Relaxed structures: In0.375Ga0.625As0.25Sb0.75/AlSb on AlSb(001)

Each layer is strained to the substrate's lattice, and an alloy is one quasirandom cell.

Bulk In0.375Ga0.625As0.25Sb0.75, strained in its (001) plane (4 As, 10 Ga, 6 In and 12 Sb atoms), relaxed in r2SCAN+rVV10:
32
Lattice="8.7186 0 0 0 8.7186 0 0 0 12.2851" pbc="T T T"
Ga 4.31 4.465 0.694
In 4.324 8.625 0.726
In 0.021 4.374 0.78
In 0.028 8.704 0.847
Sb 2.298 4.404 2.405
Sb 6.401 4.405 2.351
Sb 2.221 8.697 2.52
Sb 6.494 8.697 2.469
Ga 2.231 2.21 3.897
Ga 6.478 2.211 3.888
Ga 2.308 6.53 4.002
Ga 6.403 6.531 3.991
Sb 0.008 2.243 5.349
Sb 0.01 6.472 5.346
Sb 4.343 2.161 5.458
As 4.342 6.568 5.454
Ga 4.333 4.463 6.791
Ga 0.049 4.374 6.884
Ga 4.331 8.625 6.949
In 0.04 8.693 7.045
Sb 6.52 4.386 8.242
As 6.401 8.663 8.329
Sb 2.226 4.38 8.4
As 2.331 8.673 8.495
Ga 2.254 2.095 9.831
In 6.483 2.1 9.819
Ga 2.307 6.596 9.933
In 6.409 6.586 9.94
Sb 0.094 2.139 11.367
Sb 0.091 6.576 11.375
Sb 4.278 2.258 11.5
As 4.258 6.466 11.486

A superlattice of the two layers (24 Al, 5 As, 15 Ga, 9 In and 43 Sb atoms), relaxed in r2SCAN:
96
Lattice="8.7186 0 0 0 8.7186 0 0 0 36.9177" pbc="T T T"
In 4.373 0.005 0.752
Ga 4.369 4.355 0.77
In 8.707 4.388 0.844
In 8.706 8.685 0.805
Sb 2.304 4.378 2.411
Sb 6.412 4.377 2.45
Sb 2.204 8.701 2.472
Sb 6.514 8.702 2.516
Ga 2.211 2.188 3.907
Ga 6.502 2.19 3.962
Ga 2.318 6.535 3.977
Ga 6.396 6.533 4.031
Sb 0.024 2.237 5.404
Sb 0.024 6.475 5.351
Sb 4.329 2.148 5.472
As 4.328 6.573 5.471
Ga 4.32 4.459 6.8
Ga 0.054 4.386 6.905
Ga 4.323 8.625 6.972
In 0.043 8.68 7.071
Sb 6.513 4.387 8.25
As 6.397 8.659 8.345
Sb 2.225 4.38 8.421
As 2.331 8.669 8.516
Ga 2.252 2.09 9.845
In 6.48 2.099 9.833
Ga 2.311 6.596 9.945
In 6.406 6.584 9.956
Sb 0.094 2.131 11.377
Sb 0.096 6.589 11.38
Sb 4.272 2.259 11.514
As 4.254 6.467 11.499
In 0.029 4.377 13.047
Ga 4.301 4.469 12.993
In 4.311 8.624 13.024
In 0.038 8.703 13.156
Sb 6.415 4.408 14.609
Sb 2.282 4.407 14.699
Sb 2.226 8.696 14.844
Sb 6.487 8.694 14.751
Ga 6.481 2.226 16.139
Ga 2.23 2.227 16.207
Ga 2.288 6.515 16.319
Ga 6.425 6.515 16.255
Sb 8.699 2.219 17.635
Sb 4.375 2.201 17.737
As 4.373 6.528 17.725
Sb 8.7 6.514 17.689
Al 4.368 8.607 19.122
Al 8.706 0.014 19.156
Al 8.706 4.357 19.222
Al 4.369 4.481 19.151
Sb 2.197 4.381 20.701
Sb 6.517 4.381 20.724
Sb 2.188 8.707 20.668
Sb 6.526 8.707 20.69
Al 2.203 2.177 22.205
Al 6.512 2.176 22.22
Al 2.171 6.551 22.24
Al 6.544 6.552 22.256
Sb 0.002 2.179 23.727
Sb 4.354 2.178 23.777
Sb 0.003 6.545 23.782
Sb 4.354 6.546 23.774
Al 0.001 0.016 25.294
Al 4.356 0.002 25.31
Al 0.001 4.349 25.29
Al 4.356 4.363 25.306
Sb 2.174 0.005 26.835
Sb 6.542 0.005 26.831
Sb 2.173 4.358 26.838
Sb 6.544 4.358 26.835
Al 2.176 2.177 28.372
Al 6.542 2.177 28.371
Al 2.173 6.544 28.369
Al 6.545 6.544 28.368
Sb 0 2.167 29.911
Sb 4.359 2.177 29.897
Sb 4.359 6.543 29.897
Sb 0 6.553 29.914
Al 4.358 0.004 31.438
Al 0.002 4.358 31.423
Al 4.358 4.357 31.425
Al 0.001 0.002 31.477
Sb 6.541 4.355 32.947
Sb 2.199 0.005 33.005
Sb 6.519 0.005 32.997
Sb 2.178 4.355 32.956
Al 2.185 2.203 34.529
Al 6.535 2.203 34.518
Al 2.2 6.517 34.511
Al 6.52 6.516 34.499
Sb 8.713 2.19 36.037
Sb 8.713 6.524 35.98
Sb 4.366 2.276 36.057
Sb 4.366 6.446 36.062
